Relaxed crystal structures

RuSb2Te (P-1), relaxed in r2SCAN+rVV10:
{"group": "P-1", "cell": {"a": 8.059, "b": 8.052, "c": 8.049, "alpha": 109.67, "beta": 109.63, "gamma": 109.07}, "sites": [["Ru", "1h", 0.5, 0.5, 0.5], ["Ru", "1d", 0.5, 0, 0], ["Ru", "1c", 0, 0.5, 0], ["Ru", "1b", 0, 0, 0.5], ["Te", "2i", 0.4914, 0.1524, 0.3384], ["Te", "2i", 0.3395, 0.4933, 0.1534], ["Sb", "2i", 0.1532, 0.3402, 0.4936], ["Sb", "2i", 0.1695, 0.8411, 0.3293], ["Sb", "2i", 0.3275, 0.1696, 0.8412], ["Sb", "2i", 0.8472, 0.3401, 0.1868]]}

OsSb2Te (P-1), relaxed in r2SCAN+rVV10:
{"group": "P-1", "cell": {"a": 8.08, "b": 8.074, "c": 8.063, "alpha": 109.69, "beta": 109.62, "gamma": 108.98}, "sites": [["Os", "1h", 0.5, 0.5, 0.5], ["Os", "1d", 0.5, 0, 0], ["Os", "1c", 0, 0.5, 0], ["Os", "1b", 0, 0, 0.5], ["Te", "2i", 0.4909, 0.1522, 0.3387], ["Te", "2i", 0.3398, 0.4932, 0.1532], ["Sb", "2i", 0.153, 0.3407, 0.4931], ["Sb", "2i", 0.1701, 0.8419, 0.3284], ["Sb", "2i", 0.3273, 0.17, 0.8421], ["Sb", "2i", 0.8475, 0.3401, 0.1875]]}

Os2Sb3AsTe2 (P-1), relaxed in r2SCAN+rVV10:
{"group": "P-1", "cell": {"a": 7.997, "b": 7.961, "c": 7.982, "alpha": 109.45, "beta": 111.17, "gamma": 107.86}, "sites": [["Os", "1h", 0.5, 0.5, 0.5], ["Os", "1d", 0.5, 0, 0], ["Os", "1c", 0, 0.5, 0], ["Os", "1b", 0, 0, 0.5], ["Te", "2i", 0.4898, 0.1511, 0.3387], ["Te", "2i", 0.3428, 0.4843, 0.141], ["Sb", "2i", 0.1554, 0.3412, 0.4959], ["Sb", "2i", 0.1731, 0.8425, 0.3307], ["As", "2i", 0.317, 0.1556, 0.8375], ["Sb", "2i", 0.8454, 0.3411, 0.1858]]}

OsSb2Te (C2), relaxed in r2SCAN+rVV10:
{"group": "I2", "cell": {"a": 9.378, "b": 9.295, "c": 9.3, "beta": 89.85}, "sites": [["Os", "4c", 0.2503, 0.25, 0.2479], ["Os", "4c", 0.7497, 0.2502, 0.2476], ["Sb", "4c", 0.0001, 0.3424, 0.1532], ["Sb", "4c", 0.0001, 0.6617, 0.1521], ["Te", "4c", 0.3305, 0.1499, 0], ["Sb", "4c", 0.3389, 0.8388, -0.0004], ["Te", "4c", 0.1523, 0.0005, 0.3385], ["Sb", "4c", 0.8416, 0.0007, 0.3282]]}
